Relaxed structures from a DFT study of a proton bound to O at the 180° domain wall on (100) in polar orthorhombic (Pca21) ZrO2

They can include metastable forms and reference structures, such as a clean host or a free molecule. Learned potentials proposed many of the starting structures, and made any amorphous part.

The defect with the wall at one place (HO128Zr64, charge +1), relaxed in r2SCAN+rVV10:
193
Lattice="5.0826 5.0604 0 -5.0826 5.0604 0 -0.0706 -0.079 42.0612" pbc="T T T"
Zr 0.077 4.969 0.183
Zr 0.076 10.029 0.183
O -2.813 5.829 0.613
O 2.271 5.829 0.613
O -1.26 3.445 1.272
O -1.26 8.505 1.271
O 1.28 3.629 1.377
O 1.28 8.689 1.377
O -0.478 0.794 1.968
O -0.478 5.855 1.968
Zr -2.445 4.932 2.473
Zr 2.638 4.932 2.472
Zr 0.052 2.587 2.803
Zr 0.052 7.647 2.802
O -3.115 6.679 3.269
O 1.968 6.68 3.268
O -1.195 3.97 3.878
O 3.888 3.97 3.878
O -3.741 3.949 4.02
O 1.341 3.949 4.02
O -0.61 1.596 4.565
O -0.61 6.656 4.565
Zr -2.474 2.58 5.092
Zr -2.475 7.64 5.092
Zr 0.068 4.931 5.425
Zr 0.068 9.991 5.425
O -3.158 5.92 5.934
O 1.925 5.919 5.934
O -1.2 3.552 6.488
O -1.199 8.612 6.488
O 1.341 3.558 6.659
O 1.341 8.618 6.658
O -0.622 0.858 7.198
O -0.622 5.918 7.199
Zr -2.474 4.928 7.723
Zr 2.609 4.929 7.723
Zr 0.065 2.575 8.052
Zr 0.065 7.635 8.051
O -3.164 6.644 8.576
O 1.918 6.644 8.576
O -1.202 3.946 9.117
O 3.881 3.946 9.118
O -3.743 3.949 9.29
O 1.34 3.949 9.29
O -0.62 1.583 9.838
O -0.62 6.643 9.839
Zr -2.478 2.57 10.351
Zr -2.478 7.63 10.351
Zr 0.066 4.924 10.681
Zr 0.066 9.984 10.681
O -3.157 5.908 11.209
O 1.926 5.908 11.209
O -1.203 3.552 11.752
O -1.203 8.612 11.752
O 1.337 3.542 11.912
O 1.337 8.602 11.912
O -0.604 0.839 12.495
O -0.604 5.9 12.495
Zr -2.479 4.919 12.978
Zr 2.604 4.918 12.978
Zr 0.07 2.573 13.307
Zr 0.07 7.633 13.307
O -3.121 6.67 13.817
O 1.961 6.671 13.818
O -1.218 3.917 14.393
O 3.865 3.917 14.394
O -3.761 3.973 14.513
O 1.322 3.973 14.513
O -0.499 1.628 15.182
O -0.499 6.689 15.182
Zr -2.488 2.552 15.595
Zr -2.488 7.612 15.595
Zr 0.083 4.898 15.918
Zr 0.082 9.958 15.918
O -2.834 5.757 16.341
O 2.25 5.757 16.341
O 1.236 3.326 17.08
O -1.305 3.651 17.086
O 1.236 8.386 17.081
O -1.305 8.711 17.086
O 0.227 0.69 17.831
O 0.229 5.751 17.83
Zr -2.701 4.89 18.211
Zr 2.382 4.89 18.211
Zr -0.121 2.547 18.533
Zr -0.121 7.606 18.532
O -2.111 6.677 18.993
O 2.971 6.677 18.995
O 1.152 3.957 19.648
O -3.93 3.956 19.651
O -1.391 3.912 19.775
O 3.69 3.911 19.776
O 0.509 1.598 20.358
O 0.509 6.661 20.359
Zr 2.404 2.555 20.82
Zr 2.405 7.615 20.822
Zr -0.126 9.957 21.15
Zr -0.126 4.903 21.151
O -2.006 5.885 21.681
O 3.08 5.885 21.685
O 1.142 3.532 22.246
O 1.141 8.587 22.259
O -1.402 3.53 22.407
O -1.397 8.587 22.419
O 0.551 0.819 22.968
O 0.545 5.888 22.982
Zr -2.671 4.91 23.442
Zr 2.416 4.909 23.451
Zr -0.125 2.543 23.765
Zr -0.126 7.616 23.794
O -1.977 6.62 24.339
O 3.092 6.623 24.34
O -3.937 3.925 24.894
O 1.139 3.916 24.856
O -1.403 3.924 25.023
O 3.682 3.935 25.055
O 0.547 1.581 25.6
O 0.56 6.624 25.654
Zr -2.656 2.553 26.1
Zr 2.416 2.555 26.096
Zr -0.144 4.867 26.348
Zr -0.102 9.966 26.41
O -1.996 5.895 26.954
O 3.088 5.904 26.984
O 1.167 3.589 27.502
O 1.162 8.574 27.552
O -1.373 3.562 27.672
O -1.365 8.602 27.677
O 0.547 0.83 28.225
O 0.479 5.877 28.299
Zr 2.53 4.902 28.747
Zr -2.646 4.953 28.741
H 0.173 5.322 29.04
Zr -0.107 2.561 29.072
Zr -0.104 7.78 29.147
O -1.956 6.678 29.594
O 3.108 6.663 29.593
O 1.157 4.011 30.107
O -3.91 4.018 30.188
O -1.365 3.98 30.297
O 3.717 3.985 30.312
O 0.57 6.671 30.828
O 0.575 1.631 30.856
Zr -2.635 2.602 31.402
Zr 2.431 2.582 31.405
Zr -0.105 4.952 31.76
Zr 4.992 4.975 31.773
O -1.965 5.941 32.237
O 3.128 5.947 32.236
O 1.163 3.573 32.774
O 1.165 8.627 32.789
O -1.376 3.582 32.949
O -1.378 8.643 32.944
O 0.59 0.886 33.493
O 0.581 5.944 33.484
Zr 2.438 4.946 34.045
Zr -2.643 4.941 34.056
Zr -0.111 2.597 34.382
Zr -0.111 7.656 34.375
O -1.964 6.667 34.867
O 3.12 6.668 34.867
O -3.928 3.973 35.418
O 1.155 3.973 35.412
O -1.385 3.967 35.584
O 3.697 3.97 35.58
O 0.57 1.605 36.131
O 0.571 6.664 36.128
Zr -2.655 2.594 36.677
Zr 2.429 2.596 36.675
Zr -0.113 4.95 37.011
Zr 4.969 4.948 37.011
O -1.981 5.926 37.499
O 3.101 5.925 37.5
O 1.153 3.572 38.051
O 1.152 8.632 38.053
O -1.393 3.559 38.194
O -1.393 8.618 38.193
O 0.523 0.846 38.796
O 0.523 5.906 38.797
Zr -2.641 4.935 39.301
Zr 2.442 4.935 39.301
Zr -0.148 2.591 39.629
Zr -0.148 7.652 39.63
O -2.122 6.735 40.098
O 2.961 6.735 40.097
O -3.866 3.891 40.696
O 1.216 3.891 40.696
O -1.326 4.083 40.799
O 3.757 4.083 40.798
O 0.204 1.691 41.456
O 0.205 6.752 41.456
Zr -2.664 2.551 41.919
Zr 2.418 2.551 41.92

The defect with the wall at one place (HO128Zr64, charge +1), relaxed in r2SCAN+rVV10:
193
Lattice="5.0826 5.0604 0 -5.0826 5.0604 0 -0.0706 -0.079 42.0612" pbc="T T T"
Zr 0.096 4.944 0.148
Zr 0.096 10.004 0.148
O -2.771 5.805 0.613
O 2.311 5.804 0.613
O -1.241 3.412 1.269
O -1.241 8.472 1.27
O 1.3 3.604 1.373
O 1.3 8.665 1.374
O -0.445 0.76 1.973
O -0.445 5.82 1.973
Zr -2.418 4.904 2.438
Zr 2.664 4.904 2.438
Zr 0.075 2.559 2.768
Zr 0.075 7.619 2.767
O -3.088 6.649 3.274
O 1.995 6.65 3.272
O -1.172 3.936 3.872
O 3.91 3.935 3.875
O -3.717 3.923 4.018
O 1.364 3.925 4.016
O -0.582 1.567 4.572
O -0.583 6.63 4.573
Zr -2.45 2.549 5.057
Zr -2.451 7.609 5.058
Zr 0.09 4.9 5.392
Zr 0.09 9.954 5.39
O -3.136 5.892 5.942
O 1.951 5.892 5.938
O -1.178 3.53 6.478
O -1.178 8.585 6.491
O 1.365 3.525 6.648
O 1.36 8.583 6.66
O -0.598 0.821 7.204
O -0.591 5.889 7.218
Zr -2.455 4.905 7.692
Zr 2.631 4.907 7.683
Zr 0.088 2.539 8.005
Zr 0.088 7.611 8.033
O -3.135 6.616 8.586
O 1.933 6.613 8.585
O -1.176 3.91 9.094
O 3.899 3.918 9.133
O -3.72 3.93 9.296
O 1.365 3.919 9.265
O -0.589 1.574 9.839
O -0.602 6.618 9.893
Zr -2.454 2.55 10.337
Zr -2.465 7.608 10.341
Zr 0.106 4.863 10.588
Zr 0.064 9.961 10.651
O -3.129 5.9 11.227
O 1.956 5.891 11.196
O -1.205 3.585 11.742
O -1.2 8.569 11.793
O 1.335 3.557 11.914
O 1.327 8.597 11.918
O -0.587 0.826 12.465
O -0.518 5.873 12.539
Zr -2.569 4.897 12.988
Zr 2.607 4.948 12.982
Zr 0.069 2.555 13.313
H -0.212 5.314 13.277
Zr 0.065 7.774 13.388
O -3.148 6.657 13.835
O 1.916 6.672 13.836
O -1.194 4.005 14.348
O 3.872 4.012 14.428
O 1.327 3.974 14.539
O -3.755 3.978 14.554
O -0.615 1.624 15.095
O -0.611 6.665 15.068
Zr -2.469 2.576 15.647
Zr 2.596 2.597 15.643
Zr 0.066 4.947 16
Zr -5.031 4.969 16.014
O -3.169 5.943 16.479
O 1.923 5.937 16.479
O -1.201 3.568 17.014
O -1.204 8.622 17.029
O 1.338 3.579 17.193
O 1.34 8.639 17.188
O -0.634 0.882 17.73
O -0.626 5.94 17.721
Zr -2.476 4.941 18.287
Zr 2.604 4.936 18.299
Zr 0.07 2.59 18.622
Zr 0.07 7.65 18.616
O -3.166 6.658 19.112
O 1.918 6.657 19.112
O -1.194 3.966 19.652
O 3.889 3.967 19.657
O -3.736 3.958 19.83
O 1.346 3.956 19.834
O -0.621 1.593 20.361
O -0.622 6.653 20.358
Zr -2.471 2.587 20.921
Zr -2.469 7.645 20.923
Zr -5.008 4.944 21.25
Zr 0.074 4.946 21.25
O -3.155 5.928 21.747
O 1.926 5.929 21.746
O -1.189 3.563 22.287
O -1.188 8.623 22.289
O 1.351 3.567 22.464
O 1.35 8.627 22.464
O -0.611 0.87 23.003
O -0.612 5.931 23.003
Zr -2.465 4.934 23.551
Zr 2.618 4.934 23.551
Zr 0.083 2.581 23.88
Zr 0.083 7.642 23.88
O -3.141 6.659 24.376
O 1.942 6.659 24.376
O -1.184 3.955 24.924
O 3.898 3.955 24.925
O -3.727 3.958 25.088
O 1.356 3.958 25.088
O -0.584 1.6 25.66
O -0.584 6.66 25.66
Zr -2.459 2.582 26.178
Zr -2.459 7.643 26.178
Zr -4.99 4.931 26.508
Zr 0.092 4.931 26.507
O -3.096 5.887 26.986
O 1.986 5.887 26.986
O -1.192 3.576 27.564
O -1.193 8.636 27.564
O 1.346 3.527 27.69
O 1.346 8.588 27.69
O -0.474 0.808 28.349
O -0.474 5.868 28.349
Zr -2.462 4.939 28.796
Zr 2.62 4.939 28.796
Zr 0.115 2.595 29.117
Zr 0.115 7.655 29.117
O -2.812 6.795 29.511
O 2.271 6.795 29.511
O -1.277 3.836 30.255
O 3.805 3.836 30.255
O -3.818 4.16 30.259
O 1.264 4.16 30.259
O 0.251 1.731 31.001
O 0.251 6.791 31.001
Zr -2.666 2.589 31.41
Zr 2.416 2.589 31.41
Zr -0.093 4.935 31.733
Zr -0.093 9.995 31.733
O -2.085 5.858 32.16
O 2.998 5.858 32.16
O 1.181 3.516 32.827
O 1.181 8.576 32.827
O -1.362 3.567 32.944
O -1.362 8.628 32.944
O 0.537 0.815 33.528
O 0.537 5.875 33.528
Zr -2.648 4.915 34.019
Zr 2.434 4.915 34.019
Zr -0.101 2.571 34.35
Zr -0.101 7.631 34.35
O -1.981 6.652 34.844
O 3.102 6.652 34.844
O -3.913 3.944 35.429
O 1.169 3.944 35.429
O -1.373 3.943 35.578
O 3.709 3.943 35.578
O 0.569 1.585 36.145
O 0.569 6.646 36.145
Zr -2.643 2.565 36.642
Zr 2.439 2.565 36.642
Zr -0.097 4.914 36.979
Zr -0.097 9.974 36.978
O -1.971 5.895 37.496
O 3.112 5.895 37.496
O 1.171 3.543 38.056
O 1.171 8.603 38.056
O -1.375 3.524 38.189
O -1.375 8.585 38.189
O 0.54 0.812 38.803
O 0.54 5.872 38.804
Zr -2.623 4.907 39.265
Zr 2.46 4.907 39.265
Zr -0.124 2.563 39.596
Zr -0.124 7.623 39.596
O -2.093 6.7 40.099
O 2.99 6.7 40.099
O -3.848 3.867 40.694
O 1.234 3.867 40.694
O -1.309 4.05 40.797
O 3.774 4.049 40.797
O 0.243 1.666 41.457
O 0.242 6.727 41.457
Zr -2.643 2.526 41.885
Zr 2.439 2.526 41.885

The defect with the wall at one place (HO128Zr64, charge +1), relaxed in r2SCAN+rVV10:
193
Lattice="5.0826 5.0604 0 -5.0826 5.0604 0 -0.0706 -0.079 42.0612" pbc="T T T"
Zr 0.073 4.962 0.173
Zr 0.073 10.022 0.173
O -2.807 5.822 0.615
O 2.276 5.822 0.614
O -1.263 3.435 1.273
O -1.263 8.495 1.273
O 1.277 3.622 1.377
O 1.277 8.683 1.377
O -0.476 0.784 1.971
O -0.476 5.845 1.971
Zr -2.445 4.924 2.462
Zr 2.638 4.924 2.462
Zr 0.051 2.579 2.792
Zr 0.051 7.64 2.792
O -3.116 6.671 3.272
O 1.968 6.671 3.272
O -1.196 3.96 3.878
O 3.886 3.96 3.878
O -3.742 3.942 4.02
O 1.34 3.942 4.02
O -0.61 1.588 4.569
O -0.61 6.649 4.569
Zr -2.475 2.57 5.082
Zr -2.476 7.631 5.082
Zr 0.067 4.922 5.415
Zr 0.066 9.982 5.415
O -3.159 5.912 5.938
O 1.924 5.912 5.937
O -1.201 3.545 6.488
O -1.201 8.606 6.489
O 1.34 3.548 6.659
O 1.34 8.608 6.659
O -0.622 0.849 7.202
O -0.622 5.909 7.203
Zr -2.475 4.921 7.712
Zr 2.607 4.921 7.712
Zr 0.063 2.567 8.041
Zr 0.063 7.628 8.041
O -3.166 6.635 8.58
O 1.917 6.635 8.58
O -1.204 3.936 9.118
O 3.879 3.936 9.118
O -3.744 3.942 9.29
O 1.338 3.942 9.29
O -0.621 1.575 9.843
O -0.621 6.636 9.843
Zr -2.48 2.561 10.341
Zr -2.48 7.621 10.341
Zr 0.064 4.914 10.67
Zr 0.064 9.975 10.671
O -3.159 5.9 11.213
O 1.923 5.901 11.213
O -1.205 3.545 11.753
O -1.205 8.606 11.753
O 1.335 3.531 11.911
O 1.335 8.592 11.912
O -0.605 0.83 12.5
O -0.605 5.89 12.499
Zr -2.48 4.912 12.968
Zr 2.601 4.912 12.967
Zr 0.068 2.567 13.298
Zr 0.068 7.625 13.297
O -3.124 6.662 13.82
O 1.959 6.663 13.821
O -1.219 3.91 14.396
O 3.863 3.909 14.395
O -3.762 3.966 14.514
O 1.321 3.969 14.51
O -0.502 1.621 15.19
O -0.501 6.682 15.187
Zr -2.49 2.545 15.587
Zr -2.49 7.606 15.585
Zr 0.083 4.892 15.911
Zr 0.077 9.946 15.906
O 2.25 5.747 16.342
O -2.843 5.752 16.341
O 1.236 3.317 17.073
O -1.307 3.65 17.083
O 1.236 8.378 17.087
O -1.303 8.697 17.091
O 0.224 0.672 17.837
O 0.232 5.749 17.843
Zr -2.709 4.89 18.198
Zr 2.387 4.885 18.204
Zr -0.122 2.53 18.51
Zr -0.122 7.601 18.538
O -2.111 6.671 18.996
O 2.962 6.67 19
O 1.15 3.942 19.628
O -3.927 3.95 19.667
O -1.395 3.901 19.751
O 3.692 3.91 19.783
O 0.492 1.614 20.362
O 0.508 6.653 20.411
Zr 2.404 2.559 20.829
Zr 2.414 7.615 20.833
Zr -0.15 4.862 21.08
Zr -0.109 9.963 21.144
O -2.028 5.879 21.657
O 3.058 5.889 21.69
O 1.163 3.582 22.248
O 1.159 8.567 22.296
O -1.377 3.561 22.402
O -1.369 8.602 22.406
O 0.529 0.821 22.963
O 0.461 5.871 23.032
Zr 2.523 4.901 23.476
Zr -2.654 4.95 23.469
Zr -0.111 2.561 23.804
H 0.163 5.313 23.773
Zr -0.108 7.779 23.878
O -1.968 6.678 24.317
O 3.098 6.664 24.315
O 1.153 4.014 24.842
O -3.913 4.019 24.921
O -1.369 3.978 25.027
O 3.712 3.983 25.043
O 0.57 1.632 25.587
O 0.565 6.671 25.558
Zr -2.639 2.602 26.131
Zr 2.427 2.582 26.135
Zr -0.107 4.951 26.49
Zr 4.989 4.974 26.503
O -1.965 5.942 26.966
O 3.127 5.948 26.965
O 1.161 3.572 27.505
O 1.164 8.626 27.519
O -1.378 3.584 27.682
O -1.38 8.645 27.677
O 0.593 0.886 28.219
O 0.585 5.944 28.21
Zr -2.644 4.941 28.787
Zr 2.436 4.946 28.777
Zr -0.109 2.596 29.111
Zr -0.109 7.655 29.105
O -1.956 6.662 29.601
O 3.128 6.662 29.601
O -3.928 3.973 30.147
O 1.155 3.972 30.141
O -1.385 3.961 30.324
O 3.697 3.963 30.32
O 0.585 1.598 30.848
O 0.585 6.658 30.845
Zr -2.652 2.59 31.413
Zr 2.432 2.592 31.41
Zr 4.971 4.95 31.738
Zr -0.111 4.951 31.739
O -1.96 5.937 32.237
O 3.122 5.936 32.238
O 1.152 3.569 32.776
O 1.151 8.629 32.778
O -1.389 3.574 32.957
O -1.388 8.634 32.956
O 0.58 0.878 33.486
O 0.581 5.94 33.486
Zr -2.654 4.94 34.041
Zr 2.429 4.94 34.041
Zr -0.118 2.586 34.368
Zr -0.118 7.647 34.369
O -1.968 6.658 34.871
O 3.115 6.658 34.871
O -3.934 3.961 35.413
O 1.148 3.961 35.413
O -1.392 3.961 35.586
O 3.69 3.962 35.586
O 0.567 1.594 36.132
O 0.567 6.655 36.132
Zr -2.659 2.587 36.667
Zr 2.423 2.587 36.667
Zr -0.119 4.939 37.001
Zr 4.964 4.939 37.001
O -1.983 5.92 37.504
O 3.099 5.92 37.504
O 1.148 3.565 38.052
O 1.148 8.626 38.052
O -1.398 3.549 38.196
O -1.398 8.61 38.196
O 0.521 0.838 38.799
O 0.521 5.898 38.8
Zr -2.645 4.928 39.291
Zr 2.438 4.928 39.291
Zr -0.15 2.584 39.62
Zr -0.15 7.644 39.62
O -2.12 6.725 40.101
O 2.963 6.725 40.101
O -3.871 3.884 40.696
O 1.212 3.884 40.696
O -1.33 4.074 40.801
O 3.753 4.073 40.801
O 0.209 1.684 41.458
O 0.209 6.745 41.458
Zr -2.668 2.545 41.909
Zr 2.415 2.544 41.91

The defect with the wall at one place (HO128Zr64, charge +1), relaxed in r2SCAN+rVV10:
193
Lattice="5.0826 5.0604 0 -5.0826 5.0604 0 -0.0706 -0.079 42.0612" pbc="T T T"
Zr 0.073 4.963 0.172
Zr 0.073 10.023 0.172
O -2.807 5.824 0.614
O 2.276 5.823 0.614
O -1.262 3.437 1.272
O -1.262 8.497 1.272
O 1.278 3.624 1.377
O 1.278 8.684 1.377
O -0.475 0.785 1.971
O -0.475 5.846 1.971
Zr -2.444 4.925 2.462
Zr 2.639 4.925 2.462
Zr 0.052 2.58 2.791
Zr 0.052 7.641 2.791
O -3.114 6.672 3.272
O 1.969 6.672 3.271
O -1.194 3.961 3.878
O 3.888 3.961 3.878
O -3.74 3.942 4.021
O 1.343 3.943 4.021
O -0.609 1.589 4.568
O -0.609 6.649 4.568
Zr -2.473 2.571 5.082
Zr -2.473 7.632 5.082
Zr 0.069 4.923 5.415
Zr 0.069 9.983 5.415
O -3.157 5.914 5.938
O 1.926 5.913 5.938
O -1.198 3.546 6.488
O -1.198 8.606 6.488
O 1.344 3.55 6.66
O 1.344 8.61 6.66
O -0.622 0.851 7.2
O -0.621 5.911 7.2
Zr -2.472 4.922 7.713
Zr 2.611 4.922 7.713
Zr 0.066 2.567 8.041
Zr 0.066 7.628 8.041
O -3.167 6.632 8.583
O 1.916 6.632 8.583
O -1.199 3.936 9.116
O 3.883 3.936 9.117
O -3.74 3.94 9.295
O 1.343 3.94 9.295
O -0.625 1.572 9.836
O -0.625 6.632 9.836
Zr -2.475 2.56 10.343
Zr -2.476 7.62 10.343
Zr 0.065 4.916 10.67
Zr 0.065 9.977 10.671
O -3.166 5.908 11.22
O 1.915 5.908 11.221
O -1.2 3.546 11.75
O -1.2 8.606 11.751
O 1.34 3.536 11.925
O 1.34 8.597 11.926
O -0.621 0.843 12.479
O -0.621 5.903 12.479
Zr -2.477 4.915 12.971
Zr 2.605 4.915 12.97
Zr 0.067 2.561 13.301
Zr 0.068 7.62 13.3
O -3.159 6.634 13.85
O 1.925 6.633 13.851
O -1.202 3.925 14.387
O 3.88 3.924 14.388
O -3.744 3.94 14.549
O 1.338 3.944 14.545
O -0.604 1.577 15.138
O -0.602 6.639 15.137
Zr -2.477 2.557 15.6
Zr -2.477 7.619 15.598
Zr 0.07 4.902 15.929
Zr 0.068 9.957 15.927
O -3.125 5.867 16.455
O 1.959 5.868 16.463
O -1.215 3.56 17.027
O -1.212 8.61 17.034
O 1.326 3.5 17.138
O 1.323 8.56 17.155
O -0.499 0.772 17.822
O -0.509 5.848 17.837
Zr -2.497 4.929 18.214
Zr 2.601 4.916 18.214
Zr 0.085 2.562 18.527
Zr 0.096 7.629 18.558
O -2.868 6.772 18.984
O 2.247 6.77 18.988
O -1.308 3.821 19.701
O 3.782 3.807 19.727
O -3.841 4.139 19.732
O 1.237 4.135 19.693
O 0.186 1.736 20.472
O 0.247 6.76 20.51
Zr 2.378 2.587 20.851
Zr 2.394 7.639 20.856
Zr -0.139 4.879 21.091
Zr -0.106 9.987 21.154
O -2.143 5.853 21.604
O 2.935 5.854 21.646
O 1.166 3.558 22.283
O 1.168 8.548 22.325
O -1.372 3.594 22.405
O -1.364 8.631 22.4
O 0.482 0.797 22.988
O 0.418 5.855 23.051
Zr 2.507 4.906 23.479
Zr -2.67 4.953 23.471
Zr -0.121 2.566 23.808
H 0.133 5.298 23.797
Zr -0.118 7.784 23.877
O -1.993 6.694 24.298
O 3.074 6.679 24.298
O -3.92 4.024 24.929
O 1.146 4.022 24.855
O -1.376 3.984 25.027
O 3.705 3.986 25.044
O 0.555 1.64 25.591
O 0.548 6.679 25.561
Zr -2.649 2.607 26.131
Zr 2.418 2.588 26.134
Zr -0.114 4.954 26.495
Zr 4.982 4.976 26.503
O -1.977 5.945 26.961
O 3.114 5.95 26.959
O 1.155 3.572 27.51
O 1.157 8.627 27.522
O -1.385 3.587 27.682
O -1.387 8.648 27.678
O 0.583 0.887 28.221
O 0.577 5.946 28.213
Zr -2.651 4.945 28.787
Zr 2.43 4.949 28.776
Zr -0.115 2.599 29.112
Zr -0.115 7.659 29.106
O -1.963 6.665 29.599
O 3.121 6.666 29.599
O -3.933 3.976 30.148
O 1.15 3.975 30.142
O -1.39 3.964 30.323
O 3.692 3.966 30.319
O 0.579 1.602 30.849
O 0.579 6.661 30.846
Zr -2.657 2.593 31.412
Zr 2.428 2.595 31.41
Zr -0.115 4.954 31.739
Zr 4.967 4.952 31.739
O -1.965 5.939 32.236
O 3.117 5.938 32.236
O 1.148 3.571 32.776
O 1.147 8.63 32.778
O -1.392 3.576 32.956
O -1.392 8.636 32.955
O 0.576 0.88 33.486
O 0.576 5.941 33.486
Zr -2.658 4.942 34.04
Zr 2.425 4.942 34.041
Zr -0.121 2.588 34.368
Zr -0.121 7.649 34.369
O -1.971 6.66 34.87
O 3.112 6.66 34.87
O -3.937 3.963 35.413
O 1.146 3.962 35.412
O -1.395 3.963 35.585
O 3.688 3.963 35.585
O 0.564 1.596 36.132
O 0.564 6.657 36.132
Zr -2.662 2.588 36.666
Zr 2.421 2.588 36.666
Zr -0.12 4.94 37
Zr 4.962 4.94 37
O -1.985 5.921 37.503
O 3.097 5.921 37.503
O 1.147 3.566 38.052
O 1.147 8.627 38.052
O -1.399 3.55 38.195
O -1.399 8.611 38.195
O 0.52 0.839 38.799
O 0.519 5.899 38.799
Zr -2.646 4.929 39.29
Zr 2.437 4.929 39.29
Zr -0.151 2.585 39.619
Zr -0.151 7.645 39.619
O -2.121 6.726 40.1
O 2.962 6.726 40.1
O -3.871 3.885 40.696
O 1.212 3.885 40.696
O -1.33 4.075 40.8
O 3.752 4.075 40.8
O 0.209 1.685 41.457
O 0.208 6.746 41.457
Zr -2.667 2.546 41.909
Zr 2.416 2.546 41.909

The defect with the wall at one place (HO128Zr64, charge +1), relaxed in r2SCAN+rVV10:
193
Lattice="5.0826 5.0604 0 -5.0826 5.0604 0 -0.0706 -0.079 42.0612" pbc="T T T"
Zr 0.073 4.963 0.173
Zr 0.073 10.024 0.173
O -2.811 5.824 0.615
O 2.271 5.823 0.614
O -1.263 3.437 1.272
O -1.263 8.497 1.272
O 1.277 3.623 1.378
O 1.277 8.684 1.378
O -0.478 0.786 1.97
O -0.478 5.846 1.97
Zr -2.445 4.925 2.463
Zr 2.638 4.925 2.462
Zr 0.052 2.58 2.792
Zr 0.052 7.641 2.792
O -3.115 6.671 3.272
O 1.968 6.672 3.272
O -1.194 3.961 3.877
O 3.888 3.961 3.877
O -3.74 3.942 4.021
O 1.343 3.942 4.021
O -0.609 1.589 4.567
O -0.61 6.649 4.567
Zr -2.473 2.571 5.082
Zr -2.472 7.632 5.082
Zr 0.069 4.923 5.415
Zr 0.069 9.984 5.415
O -3.157 5.914 5.939
O 1.925 5.914 5.938
O -1.197 3.546 6.487
O -1.197 8.607 6.487
O 1.345 3.551 6.66
O 1.345 8.611 6.66
O -0.622 0.852 7.199
O -0.621 5.912 7.199
Zr -2.47 4.922 7.713
Zr 2.612 4.922 7.713
Zr 0.068 2.567 8.04
Zr 0.068 7.628 8.04
O -3.167 6.632 8.583
O 1.916 6.632 8.583
O -1.197 3.937 9.115
O 3.886 3.937 9.115
O -3.737 3.939 9.296
O 1.345 3.939 9.296
O -0.626 1.572 9.833
O -0.625 6.632 9.833
Zr -2.473 2.561 10.343
Zr -2.473 7.621 10.343
Zr 0.067 4.918 10.669
Zr 0.067 9.979 10.669
O -3.168 5.912 11.223
O 1.914 5.912 11.223
O -1.197 3.547 11.748
O -1.197 8.608 11.748
O 1.344 3.54 11.93
O 1.344 8.601 11.93
O -0.626 0.848 12.471
O -0.626 5.908 12.471
Zr -2.473 4.917 12.973
Zr 2.609 4.917 12.972
Zr 0.067 2.562 13.3
Zr 0.068 7.621 13.299
O -3.168 6.627 13.857
O 1.915 6.627 13.858
O -1.199 3.927 14.384
O 3.884 3.926 14.383
O -3.74 3.937 14.561
O 1.342 3.94 14.561
O -0.621 1.566 15.116
O -0.62 6.628 15.115
Zr -2.476 2.555 15.601
Zr -2.475 7.616 15.601
Zr 0.068 4.91 15.932
Zr 0.068 9.965 15.928
O -3.158 5.897 16.487
O 1.927 5.899 16.49
O -1.201 3.543 17.019
O -1.2 8.603 17.02
O 1.34 3.526 17.179
O 1.337 8.585 17.187
O -0.601 0.823 17.773
O -0.603 5.889 17.779
Zr -2.48 4.913 18.229
Zr 2.611 4.91 18.227
Zr 0.072 2.556 18.549
Zr 0.075 7.622 18.57
O -3.132 6.651 19.099
O 1.952 6.65 19.111
O -1.206 3.911 19.654
O 3.874 3.903 19.663
O 1.338 3.948 19.767
O -3.749 3.956 19.791
O -0.528 1.635 20.467
O -0.515 6.667 20.496
Zr -2.492 2.557 20.875
Zr -2.487 7.603 20.872
Zr 0.098 4.853 21.117
Zr -4.995 4.91 21.163
O -2.921 5.773 21.612
O 2.186 5.778 21.631
O -1.307 8.738 22.341
O 1.228 3.351 22.354
O -1.305 3.738 22.351
O 1.229 8.389 22.382
O 0.173 0.676 23.113
O 0.247 5.768 23.146
Zr -2.755 4.939 23.498
Zr 2.446 4.915 23.495
Zr -0.128 2.55 23.823
H -0.171 5.246 23.846
Zr -0.124 7.772 23.876
O -2.059 6.707 24.233
O 2.976 6.73 24.252
O 1.163 4.019 24.902
O -3.929 4.024 24.959
O -1.368 3.986 25.01
O 3.704 3.961 25.049
O 0.533 1.644 25.602
O 0.507 6.697 25.588
Zr -2.661 2.606 26.132
Zr 2.413 2.593 26.134
Zr -0.111 4.948 26.504
Zr 4.966 4.965 26.507
O -1.996 5.93 26.943
O 3.088 5.936 26.941
O 1.155 3.558 27.527
O 1.151 8.619 27.531
O -1.389 3.58 27.676
O -1.393 8.646 27.683
O 0.564 0.875 28.227
O 0.563 5.933 28.225
Zr -2.658 4.942 28.782
Zr 2.424 4.944 28.783
Zr -0.118 2.595 29.116
Zr -0.119 7.656 29.11
O -1.976 6.665 29.594
O 3.11 6.665 29.594
O -3.936 3.976 30.151
O 1.147 3.975 30.151
O -1.394 3.962 30.32
O 3.688 3.962 30.322
O 0.57 1.602 30.853
O 0.57 6.662 30.851
Zr -2.661 2.592 31.412
Zr 2.423 2.592 31.413
Zr 4.963 4.949 31.741
Zr -0.119 4.95 31.741
O -1.972 5.935 32.235
O 3.11 5.935 32.235
O 1.145 3.567 32.78
O 1.144 8.627 32.781
O -1.395 3.573 32.955
O -1.395 8.634 32.956
O 0.571 0.876 33.488
O 0.57 5.937 33.489
Zr -2.661 4.94 34.042
Zr 2.421 4.94 34.042
Zr -0.124 2.586 34.37
Zr -0.124 7.647 34.371
O -1.976 6.659 34.87
O 3.107 6.659 34.87
O -3.939 3.962 35.415
O 1.143 3.962 35.414
O -1.398 3.962 35.585
O 3.685 3.962 35.586
O 0.56 1.596 36.133
O 0.56 6.656 36.133
Zr -2.664 2.587 36.668
Zr 2.418 2.587 36.668
Zr -0.123 4.939 37.001
Zr 4.96 4.939 37.001
O -1.988 5.92 37.503
O 3.094 5.919 37.503
O 1.144 3.566 38.053
O 1.144 8.626 38.053
O -1.401 3.549 38.196
O -1.401 8.61 38.196
O 0.517 0.838 38.8
O 0.517 5.898 38.8
Zr -2.647 4.929 39.291
Zr 2.435 4.929 39.291
Zr -0.153 2.584 39.62
Zr -0.153 7.645 39.62
O -2.124 6.726 40.1
O 2.958 6.726 40.1
O -3.872 3.885 40.697
O 1.211 3.885 40.697
O -1.332 4.075 40.8
O 3.751 4.075 40.8
O 0.204 1.685 41.458
O 0.204 6.746 41.458
Zr -2.668 2.545 41.91
Zr 2.415 2.546 41.91
